Relaxed structures from a DFT study of the N vacancy at the intrinsic stacking fault on (111) in AlN (F-43m)

They can include metastable forms, forms that only their symmetry keeps from distorting, and reference structures, such as a clean host or a free molecule. Many lattices were held, and may come from another functional. Learned potentials proposed many of the starting structures, and made any amorphous part.

A periodic cell with the fault and a point defect at one site (132 Al and 131 N atoms, charge +1), relaxed in r2SCAN:
263
Lattice="9.2651 -5.3492 0 0 10.6984 0 0 0 27.6933" pbc="T T T"
Al 4.634 -2.674 0.021
Al 7.722 -2.674 0.021
Al 0.001 0.001 0.021
Al 3.09 0.001 0.021
Al 6.178 0.001 0.021
Al 1.545 2.675 0.021
Al 4.634 2.675 0.021
Al 7.722 2.675 0.021
Al 0.001 5.35 0.021
Al 3.09 5.35 0.021
Al 6.178 5.35 0.021
Al 1.545 8.025 0.021
N 4.634 -2.674 1.915
N 7.722 -2.674 1.915
N 0.001 0 1.916
N 3.09 0 1.916
N 6.178 0 1.916
N 1.545 2.675 1.916
N 4.633 2.675 1.916
N 7.722 2.675 1.916
N 0.002 5.35 1.915
N 6.178 5.35 1.915
N 3.09 5.35 1.916
N 1.545 8.025 1.915
Al 6.178 -3.566 2.54
Al 1.545 -0.891 2.54
Al 4.634 -0.891 2.54
Al 7.723 -0.891 2.54
Al 0.001 1.784 2.54
Al 3.089 1.784 2.54
Al 6.178 1.783 2.54
Al 1.546 4.458 2.54
Al 4.634 4.458 2.54
Al 7.722 4.458 2.54
Al 0.001 7.133 2.54
Al 3.09 7.133 2.54
N 6.178 -3.566 4.437
N 1.546 -0.891 4.438
N 4.635 -0.891 4.438
N 7.723 -0.891 4.437
N 0.001 1.784 4.438
N 3.09 1.784 4.438
N 6.178 1.783 4.437
N 1.546 4.459 4.438
N 4.634 4.458 4.437
N 7.722 4.458 4.438
N 0.002 7.133 4.437
N 3.09 7.133 4.437
Al 7.722 -4.457 5.058
Al 3.09 -1.782 5.058
Al 6.179 -1.783 5.058
Al 1.546 0.892 5.058
Al 4.634 0.892 5.058
Al 7.723 0.892 5.057
Al 0.002 3.567 5.058
Al 3.09 3.567 5.058
Al 6.178 3.566 5.058
Al 1.546 6.242 5.058
Al 4.634 6.241 5.057
Al 0.001 8.916 5.058
N 7.722 -4.458 6.958
N 3.09 -1.783 6.959
N 6.179 -1.784 6.958
N 1.545 0.891 6.959
N 4.634 0.891 6.959
N 7.722 0.891 6.957
N 0.001 3.566 6.958
N 3.089 3.566 6.958
N 6.177 3.565 6.958
N 1.546 6.242 6.958
N 4.634 6.241 6.957
N 0.001 8.916 6.958
Al 4.634 -2.675 7.574
Al 7.723 -2.675 7.575
Al 0.001 0 7.574
Al 3.09 0 7.574
Al 6.179 0 7.573
Al 1.545 2.675 7.574
Al 4.633 2.674 7.574
Al 7.722 2.674 7.574
Al 0.002 5.35 7.573
Al 6.177 5.349 7.573
Al 3.09 5.35 7.573
Al 1.545 8.025 7.574
N 4.634 -2.675 9.476
N 7.723 -2.676 9.48
N 0 0 9.481
N 3.089 0 9.481
N 6.178 -0.001 9.476
N 1.544 2.674 9.481
N 4.631 2.673 9.48
N 7.72 2.673 9.476
N 0.001 5.35 9.476
N 6.176 5.348 9.476
N 3.089 5.35 9.476
N 1.545 8.026 9.48
Al 1.544 -0.892 10.088
Al 4.636 -0.894 10.091
Al 7.722 -0.891 10.092
Al 0 1.783 10.088
Al 3.089 1.783 10.088
Al 6.178 1.781 10.092
Al 1.545 4.461 10.091
Al 4.632 4.458 10.092
Al 7.718 4.455 10.091
Al -0.001 7.132 10.092
Al 3.09 7.132 10.092
Al 6.176 7.13 10.092
N 1.544 -0.889 12.011
N 4.635 -0.893 11.993
N 7.723 -0.893 11.995
N 0.003 1.78 12.011
N 3.085 1.78 12.011
N 6.175 1.781 11.995
N 1.544 4.459 11.993
N 4.63 4.456 11.995
N 7.719 4.455 11.993
N 0 7.134 11.995
N 3.089 7.134 11.995
N 6.179 7.13 11.995
Al 3.097 -1.787 12.611
Al 6.18 -1.786 12.613
Al 1.544 0.891 12.569
Al 4.639 0.884 12.611
Al 7.721 0.891 12.613
Al 0.002 3.574 12.611
Al 3.086 3.575 12.611
Al 6.174 3.563 12.614
Al 9.256 3.562 12.611
Al 1.544 6.243 12.614
Al 4.632 6.24 12.613
Al 7.714 6.234 12.611
N 3.088 -1.773 14.499
N 6.178 -1.785 14.501
N 4.623 0.885 14.499
N 7.721 0.891 14.5
N 0.009 3.559 14.499
N 3.079 3.56 14.499
N 6.174 3.564 14.502
N 1.544 6.242 14.501
N 4.632 6.24 14.5
N 7.73 6.234 14.499
N 0 8.925 14.499
Al 9.218 -3.541 15.136
Al 4.639 -0.897 15.128
Al 7.716 -0.889 15.123
Al 3.134 1.809 15.136
Al 6.181 1.784 15.124
Al 9.264 1.777 15.124
Al 1.544 4.464 15.128
Al 4.636 4.46 15.124
Al 7.714 4.453 15.128
Al 3.088 7.126 15.124
Al 6.171 7.133 15.123
Al 1.544 9.752 15.136
N 6.18 -3.568 17.001
N 1.544 -0.882 16.994
N 4.635 -0.893 17.003
N 7.725 -0.894 17.001
N 0.009 1.778 16.994
N 3.08 1.778 16.994
N 6.174 1.781 17.002
N 1.544 4.459 17.003
N 4.63 4.455 17.001
N 7.719 4.456 17.003
N 0.001 7.135 17.001
N 3.088 7.136 17.001
Al 3.097 -1.785 17.634
Al 6.18 -1.785 17.632
Al 1.544 0.891 17.637
Al 4.638 0.885 17.634
Al 7.721 0.891 17.63
Al 0.003 3.574 17.633
Al 3.086 3.574 17.634
Al 6.173 3.564 17.632
Al 9.257 3.564 17.633
Al 1.544 6.244 17.632
Al 4.633 6.241 17.63
Al 7.715 6.234 17.633
N 7.724 -4.457 19.514
N 3.087 -1.782 19.515
N 6.177 -1.783 19.516
N 1.545 0.891 19.515
N 4.631 0.892 19.515
N 7.722 0.891 19.515
N 0.001 3.563 19.514
N 3.089 3.563 19.515
N 6.178 3.566 19.516
N 1.545 6.24 19.516
N 4.633 6.241 19.515
N 0.003 8.916 19.514
Al 4.633 -2.675 20.154
Al 7.72 -2.674 20.155
Al 0 -0.001 20.156
Al 3.089 -0.001 20.156
Al 6.177 0 20.154
Al 1.544 2.674 20.156
Al 4.634 2.675 20.155
Al 7.722 2.674 20.154
Al 0 5.349 20.154
Al 3.089 5.349 20.154
Al 6.177 5.349 20.154
Al 1.545 8.022 20.155
N 4.632 -2.675 22.04
N 7.721 -2.675 22.04
N 0.001 0 22.04
N 3.088 0 22.04
N 6.177 0 22.04
N 1.545 2.674 22.04
N 4.633 2.674 22.04
N 7.722 2.675 22.04
N 0 5.348 22.04
N 3.089 5.348 22.04
N 6.178 5.349 22.04
N 1.545 8.023 22.04
Al 6.177 -3.566 22.676
Al 1.545 -0.893 22.677
Al 4.633 -0.892 22.676
Al 7.721 -0.892 22.676
Al 0 1.783 22.676
Al 3.089 1.783 22.677
Al 6.178 1.783 22.676
Al 1.545 4.457 22.676
Al 4.633 4.457 22.676
Al 7.722 4.457 22.676
Al 0 7.131 22.676
Al 3.089 7.131 22.676
N 6.178 -3.566 24.564
N 1.545 -0.891 24.565
N 4.633 -0.891 24.564
N 7.722 -0.891 24.564
N 0.001 1.783 24.564
N 3.089 1.783 24.565
N 6.178 1.784 24.564
N 1.545 4.458 24.564
N 4.634 4.458 24.564
N 7.722 4.458 24.564
N 0.001 7.132 24.564
N 3.089 7.132 24.564
Al 7.722 -4.457 25.195
Al 3.09 -1.783 25.195
Al 6.178 -1.783 25.195
Al 1.545 0.892 25.196
Al 4.634 0.892 25.196
Al 7.722 0.892 25.196
Al 0.001 3.566 25.196
Al 3.09 3.566 25.196
Al 6.178 3.566 25.195
Al 1.545 6.241 25.196
Al 4.634 6.241 25.195
Al 0.001 8.915 25.196
N 7.722 -4.457 27.086
N 3.089 -1.782 27.087
N 6.178 -1.782 27.086
N 1.545 0.892 27.087
N 4.633 0.892 27.087
N 7.722 0.892 27.087
N 0.001 3.567 27.087
N 3.089 3.567 27.087
N 6.178 3.567 27.087
N 1.545 6.241 27.087
N 4.634 6.241 27.086
N 0.001 8.916 27.087

A periodic cell with the fault and a point defect at one site (132 Al and 131 N atoms, charge +1), relaxed in r2SCAN:
263
Lattice="9.2651 -5.3492 0 0 10.6984 0 0 0 27.6933" pbc="T T T"
Al 7.721 -2.675 0.021
Al 0 -0.001 0.021
Al 3.088 -0.001 0.021
Al 6.176 -0.001 0.022
Al 1.544 2.674 0.021
Al 4.633 2.674 0.021
Al 7.721 2.674 0.021
Al 0 5.348 0.021
Al 3.088 5.348 0.022
Al 6.177 5.348 0.021
Al 1.544 8.023 0.021
Al 4.632 8.023 0.021
N 4.632 -2.675 1.913
N 7.721 -2.675 1.913
N 0 0 1.913
N 3.088 0 1.913
N 6.176 0 1.913
N 1.544 2.674 1.913
N 4.632 2.674 1.913
N 7.721 2.674 1.913
N 0 5.349 1.913
N 3.088 5.349 1.913
N 6.177 5.349 1.913
N 1.544 8.023 1.913
Al 6.176 -3.566 2.541
Al 1.544 -0.892 2.541
Al 4.632 -0.892 2.541
Al 7.721 -0.892 2.541
Al 0 1.783 2.541
Al 3.088 1.783 2.541
Al 6.176 1.783 2.541
Al 1.544 4.457 2.541
Al 4.632 4.457 2.541
Al 7.721 4.457 2.541
Al 0 7.132 2.541
Al 3.088 7.132 2.541
N 6.177 -3.566 4.436
N 1.544 -0.891 4.436
N 4.632 -0.891 4.436
N 7.721 -0.891 4.436
N 0 1.783 4.436
N 3.088 1.783 4.436
N 6.177 1.783 4.436
N 1.544 4.458 4.436
N 4.632 4.458 4.436
N 7.721 4.458 4.436
N 0 7.132 4.436
N 3.088 7.133 4.436
Al 7.721 -4.458 5.06
Al 3.088 -1.783 5.06
Al 6.177 -1.783 5.06
Al 1.544 0.892 5.06
Al 4.632 0.892 5.06
Al 7.721 0.892 5.06
Al 0 3.566 5.06
Al 3.088 3.566 5.06
Al 6.176 3.566 5.06
Al 1.544 6.241 5.06
Al 4.632 6.241 5.06
Al 0 8.915 5.06
N 7.721 -4.457 6.958
N 3.088 -1.782 6.958
N 6.177 -1.782 6.958
N 1.544 0.892 6.959
N 4.632 0.892 6.959
N 7.721 0.892 6.958
N 0 3.566 6.958
N 3.088 3.567 6.959
N 6.176 3.567 6.958
N 1.544 6.242 6.958
N 4.632 6.242 6.958
N 0 8.916 6.958
Al 4.633 -2.674 7.578
Al 7.721 -2.674 7.578
Al 0 0.001 7.578
Al 3.088 0.001 7.579
Al 6.177 0.001 7.578
Al 1.544 2.675 7.579
Al 4.632 2.675 7.579
Al 7.721 2.675 7.578
Al 0 5.35 7.578
Al 3.088 5.35 7.578
Al 6.176 5.35 7.578
Al 1.544 8.025 7.578
N 4.633 -2.673 9.479
N 7.722 -2.674 9.479
N 0 0.001 9.48
N 3.089 0.001 9.482
N 6.177 0.001 9.48
N 1.545 2.675 9.482
N 4.632 2.675 9.482
N 7.721 2.675 9.479
N 0.001 5.349 9.479
N 3.089 5.35 9.48
N 6.176 5.35 9.479
N 1.544 8.025 9.479
Al 6.177 -3.566 10.096
Al 1.544 -0.891 10.097
Al 4.633 -0.891 10.097
Al 7.721 -0.891 10.096
Al 0 1.783 10.097
Al 3.089 1.784 10.099
Al 6.177 1.783 10.097
Al 1.545 4.459 10.097
Al 4.633 4.459 10.097
Al 7.721 4.458 10.096
Al 0 7.133 10.096
Al 3.089 7.133 10.096
N 6.177 -3.566 11.999
N 1.545 -0.89 12.003
N 4.633 -0.89 12.003
N 7.721 -0.891 11.999
N 0.001 1.783 12.003
N 3.089 1.783 12.011
N 6.177 1.783 12.003
N 1.545 4.458 12.003
N 4.632 4.458 12.003
N 7.722 4.458 11.999
N 0 7.132 11.999
N 3.089 7.132 11.999
Al 6.179 -1.784 12.616
Al 9.264 -1.782 12.615
Al 1.542 0.89 12.612
Al 4.636 0.89 12.612
Al 7.723 0.891 12.616
Al 3.089 3.57 12.612
Al 6.179 3.567 12.616
Al 1.544 6.243 12.616
Al 4.633 6.243 12.616
Al 7.72 6.24 12.616
Al -0.001 8.914 12.616
Al 3.089 8.913 12.616
N 7.723 -4.457 14.508
N 6.176 -1.782 14.508
N 1.547 0.892 14.523
N 4.631 0.892 14.523
N 7.72 0.892 14.508
N -0.001 3.567 14.507
N 3.089 3.564 14.523
N 6.179 3.566 14.507
N 1.545 6.239 14.508
N 4.633 6.239 14.508
N 0.002 8.916 14.508
N 3.089 8.914 14.507
Al 6.177 -3.567 15.115
Al 9.258 -3.561 15.113
Al 4.632 -0.901 15.114
Al 7.719 -0.891 15.117
Al 3.089 1.783 15.057
Al 6.185 1.788 15.114
Al 1.536 4.461 15.113
Al 4.642 4.461 15.114
Al 7.724 4.458 15.117
Al 0.001 7.132 15.115
Al 3.089 7.129 15.117
Al 1.546 9.797 15.113
N 6.177 -3.567 17.003
N 1.554 -0.888 17.002
N 4.624 -0.888 17.002
N 7.719 -0.891 17.005
N 0.009 1.788 17.002
N 6.169 1.787 17.002
N 1.544 4.446 17.002
N 4.634 4.446 17.002
N 7.724 4.458 17.005
N 0.001 7.131 17.003
N 3.089 7.129 17.005
Al 6.182 -1.788 17.627
Al 9.259 -1.78 17.631
Al 1.498 0.863 17.637
Al 4.68 0.863 17.637
Al 7.727 0.889 17.627
Al 3.089 3.619 17.637
Al 6.185 3.569 17.631
Al 9.261 3.561 17.627
Al 1.544 6.245 17.627
Al 4.634 6.245 17.627
Al 7.716 6.238 17.627
Al 3.089 8.906 17.631
N 7.724 -4.457 19.513
N 6.174 -1.783 19.513
N 9.264 -1.784 19.515
N 1.555 0.896 19.503
N 4.623 0.896 19.503
N 7.718 0.892 19.513
N 3.089 3.553 19.503
N 6.179 3.566 19.515
N 1.544 6.236 19.513
N 4.633 6.236 19.513
N 0.004 8.915 19.513
N 3.089 8.912 19.515
Al 7.719 -2.675 20.153
Al 3.089 -0.009 20.152
Al 6.182 -0.004 20.152
Al 9.263 0 20.153
Al 1.538 2.677 20.152
Al 4.64 2.677 20.152
Al 7.724 2.675 20.153
Al 6.179 5.349 20.153
Al 9.261 5.345 20.152
Al 3.089 5.353 20.152
Al 1.545 8.02 20.153
Al 4.633 8.02 20.153
N 7.72 -2.675 22.037
N 0.004 0.001 22.033
N 3.089 -0.001 22.033
N 6.173 0.001 22.033
N 9.264 -0.001 22.037
N 1.545 2.673 22.033
N 4.632 2.673 22.033
N 7.722 2.674 22.037
N 3.089 5.344 22.033
N 6.178 5.348 22.037
N 1.545 8.021 22.037
N 4.632 8.021 22.037
Al 4.632 -0.895 22.674
Al 7.72 -0.892 22.675
Al -0.001 1.783 22.674
Al 3.089 1.782 22.673
Al 6.178 1.783 22.674
Al 1.543 4.456 22.674
Al 4.635 4.456 22.674
Al 7.723 4.457 22.674
Al 0 7.131 22.676
Al 3.089 7.129 22.674
Al 6.177 7.131 22.676
Al 1.545 9.804 22.674
N 1.545 -0.893 24.56
N 4.632 -0.893 24.56
N 7.72 -0.892 24.56
N 0 1.782 24.56
N 3.088 1.782 24.559
N 6.176 1.782 24.56
N 1.544 4.456 24.56
N 4.633 4.456 24.56
N 7.722 4.457 24.56
N 0 7.131 24.561
N 3.088 7.129 24.56
N 6.177 7.131 24.562
Al 7.721 -4.458 25.196
Al 6.176 -1.784 25.196
Al 1.544 0.89 25.195
Al 4.632 0.89 25.195
Al 7.721 0.891 25.196
Al -0.001 3.565 25.195
Al 3.088 3.565 25.195
Al 6.178 3.565 25.195
Al 1.544 6.239 25.196
Al 4.633 6.239 25.196
Al 0.001 8.914 25.196
Al 3.088 8.913 25.195
N 7.721 -4.459 27.084
N 6.176 -1.784 27.084
N 1.544 0.89 27.083
N 4.632 0.891 27.083
N 7.72 0.891 27.084
N 0 3.565 27.083
N 3.088 3.565 27.083
N 6.177 3.565 27.083
N 1.544 6.239 27.084
N 4.632 6.239 27.084
N 0 8.914 27.084
N 3.088 8.914 27.083

A periodic cell with the fault and a point defect at one site (132 Al and 131 N atoms, charge +1), relaxed in r2SCAN:
263
Lattice="9.2651 -5.3492 0 0 10.6984 0 0 0 27.6933" pbc="T T T"
Al 4.632 -2.675 0.018
Al 7.72 -2.675 0.018
Al -0.001 0 0.018
Al 3.088 0 0.018
Al 6.176 0 0.018
Al 1.544 2.675 0.018
Al 4.632 2.675 0.018
Al 7.72 2.674 0.018
Al -0.001 5.349 0.018
Al 3.088 5.349 0.018
Al 6.176 5.349 0.018
Al 1.544 8.024 0.018
N 4.632 -2.674 1.915
N 7.721 -2.674 1.915
N 0 0 1.915
N 3.088 0 1.915
N 6.176 0 1.916
N 1.544 2.675 1.916
N 4.632 2.675 1.915
N 7.72 2.675 1.915
N 0 5.349 1.915
N 3.088 5.349 1.915
N 6.176 5.349 1.915
N 1.544 8.024 1.915
Al 6.176 -3.566 2.535
Al 1.544 -0.891 2.536
Al 4.632 -0.891 2.536
Al 7.721 -0.891 2.535
Al 0 1.783 2.536
Al 3.088 1.783 2.536
Al 6.176 1.783 2.536
Al 1.544 4.458 2.536
Al 4.632 4.458 2.536
Al 7.721 4.458 2.536
Al 0 7.133 2.535
Al 3.088 7.133 2.536
N 6.177 -3.566 4.435
N 1.544 -0.891 4.436
N 4.632 -0.891 4.436
N 7.721 -0.891 4.436
N 0 1.784 4.436
N 3.088 1.784 4.437
N 6.177 1.784 4.436
N 1.544 4.458 4.436
N 4.632 4.458 4.436
N 7.721 4.458 4.436
N 0 7.133 4.435
N 3.088 7.133 4.436
Al 7.72 -4.457 5.052
Al 3.088 -1.783 5.052
Al 6.177 -1.783 5.052
Al 1.544 0.892 5.052
Al 4.633 0.892 5.052
Al 7.721 0.892 5.052
Al 0 3.567 5.052
Al 3.088 3.567 5.052
Al 6.177 3.567 5.052
Al 1.544 6.242 5.053
Al 4.633 6.242 5.053
Al 0 8.915 5.052
N 7.721 -4.457 6.954
N 3.089 -1.782 6.957
N 6.177 -1.783 6.954
N 1.545 0.892 6.958
N 4.632 0.892 6.957
N 7.721 0.892 6.954
N 0.001 3.567 6.957
N 3.089 3.567 6.958
N 6.177 3.567 6.957
N 1.544 6.242 6.954
N 4.633 6.242 6.954
N 0 8.916 6.954
Al 4.634 -2.674 7.57
Al 7.72 -2.675 7.57
Al 3.089 -0.002 7.561
Al 6.18 -0.001 7.569
Al 1.542 2.676 7.561
Al 4.635 2.676 7.561
Al 7.722 2.674 7.57
Al 9.263 5.348 7.569
Al 0 5.351 7.57
Al 3.089 5.353 7.569
Al 6.177 5.351 7.57
Al 1.543 8.024 7.57
N 4.633 -2.672 9.472
N 7.723 -2.675 9.472
N 0 0 9.472
N 3.089 0.002 9.482
N 6.178 0 9.472
N 1.546 2.675 9.482
N 4.632 2.675 9.482
N 7.72 2.675 9.472
N 0.002 5.349 9.472
N 6.176 5.349 9.472
N 3.089 5.35 9.472
N 1.545 8.026 9.473
Al 3.089 1.784 10.02
Al 6.177 -3.566 10.09
Al 9.259 -3.57 10.088
Al 4.64 -0.894 10.088
Al 7.723 -0.892 10.091
Al 6.183 1.779 10.088
Al 1.545 4.466 10.088
Al 4.632 4.466 10.088
Al 7.72 4.457 10.091
Al 0 7.133 10.09
Al 3.089 7.135 10.091
Al 1.538 9.804 10.088
N 6.177 -3.566 11.988
N 1.553 -0.884 11.987
N 4.625 -0.884 11.987
N 7.721 -0.89 11.989
N 0.011 1.787 11.987
N 6.167 1.787 11.987
N 1.547 4.447 11.987
N 4.631 4.447 11.987
N 7.722 4.459 11.99
N 0.001 7.133 11.988
N 3.089 7.132 11.989
Al 6.182 -1.786 12.623
Al 9.26 -1.78 12.625
Al 1.498 0.865 12.64
Al 4.679 0.865 12.64
Al 7.727 0.89 12.623
Al 3.089 3.62 12.64
Al 6.182 3.57 12.625
Al 9.261 3.563 12.623
Al 1.544 6.247 12.623
Al 4.633 6.247 12.623
Al 7.716 6.239 12.623
Al 3.089 8.91 12.625
N 7.724 -4.456 14.5
N 6.174 -1.781 14.5
N 9.264 -1.782 14.501
N 1.551 0.896 14.497
N 4.626 0.896 14.496
N 7.718 0.893 14.5
N 3.089 3.558 14.496
N 6.178 3.567 14.501
N 1.545 6.237 14.5
N 4.633 6.237 14.5
N 0.003 8.917 14.5
N 3.089 8.914 14.501
Al 6.177 -3.566 15.129
Al 9.259 -3.56 15.134
Al 4.63 -0.899 15.134
Al 7.718 -0.89 15.131
Al 3.089 1.783 15.137
Al 6.183 1.789 15.134
Al 1.536 4.46 15.134
Al 4.641 4.46 15.134
Al 7.724 4.459 15.131
Al 0 7.132 15.129
Al 3.089 7.129 15.131
Al 1.547 9.799 15.134
N 6.177 -3.566 17.006
N 1.544 -0.89 17.006
N 4.632 -0.89 17.006
N 7.721 -0.892 17.006
N 0.002 1.782 17.006
N 3.088 1.783 17.006
N 6.175 1.782 17.006
N 1.546 4.456 17.006
N 4.631 4.456 17.006
N 7.721 4.457 17.006
N 0 7.132 17.006
N 3.088 7.132 17.006
Al 7.72 -4.458 17.635
Al 3.088 -1.783 17.636
Al 6.177 -1.783 17.635
Al 1.544 0.891 17.639
Al 4.633 0.891 17.638
Al 7.721 0.891 17.635
Al 0 3.566 17.636
Al 3.088 3.566 17.639
Al 6.177 3.566 17.636
Al 1.544 6.241 17.635
Al 4.632 6.241 17.635
Al -0.001 8.915 17.635
N 7.721 -4.458 19.52
N 3.088 -1.783 19.521
N 6.176 -1.783 19.52
N 1.544 0.891 19.522
N 4.632 0.891 19.522
N 7.72 0.891 19.52
N 0 3.566 19.521
N 3.088 3.565 19.522
N 6.176 3.566 19.521
N 1.544 6.24 19.52
N 4.632 6.24 19.52
N 0 8.915 19.521
Al 4.632 -2.675 20.156
Al 7.72 -2.675 20.156
Al -0.001 -0.001 20.156
Al 3.088 -0.001 20.157
Al 6.177 -0.001 20.156
Al 1.544 2.674 20.157
Al 4.632 2.674 20.157
Al 7.721 2.674 20.156
Al -0.001 5.349 20.156
Al 3.088 5.349 20.156
Al 6.177 5.349 20.156
Al 1.544 8.023 20.156
N 4.632 -2.675 22.044
N 7.72 -2.675 22.044
N -0.001 0 22.044
N 3.088 0 22.045
N 6.176 -0.001 22.044
N 1.543 2.674 22.045
N 4.632 2.674 22.045
N 7.72 2.674 22.044
N -0.001 5.349 22.044
N 3.088 5.349 22.044
N 6.176 5.349 22.044
N 1.543 8.023 22.044
Al 6.176 -3.567 22.676
Al 1.543 -0.892 22.676
Al 4.632 -0.892 22.676
Al 7.72 -0.892 22.676
Al -0.001 1.783 22.676
Al 3.088 1.783 22.676
Al 6.176 1.783 22.676
Al 1.543 4.457 22.676
Al 4.632 4.457 22.676
Al 7.72 4.457 22.676
Al -0.001 7.132 22.676
Al 3.088 7.132 22.676
N 6.176 -3.566 24.567
N 1.543 -0.892 24.567
N 4.632 -0.892 24.567
N 7.72 -0.892 24.567
N -0.001 1.783 24.567
N 3.088 1.783 24.567
N 6.176 1.783 24.567
N 1.544 4.457 24.567
N 4.632 4.457 24.567
N 7.72 4.457 24.567
N -0.001 7.132 24.567
N 3.088 7.132 24.567
Al 7.72 -4.458 25.194
Al 3.088 -1.783 25.194
Al 6.176 -1.783 25.194
Al 1.544 0.891 25.194
Al 4.632 0.891 25.194
Al 7.72 0.891 25.194
Al -0.001 3.566 25.194
Al 3.088 3.566 25.194
Al 6.176 3.566 25.194
Al 1.543 6.24 25.194
Al 4.632 6.24 25.194
Al -0.001 8.915 25.194
N 7.72 -4.458 27.087
N 3.088 -1.783 27.087
N 6.176 -1.783 27.087
N 1.544 0.892 27.088
N 4.632 0.892 27.088
N 7.72 0.891 27.087
N -0.001 3.566 27.087
N 3.088 3.566 27.088
N 6.176 3.566 27.087
N 1.544 6.241 27.087
N 4.632 6.241 27.087
N -0.001 8.915 27.087
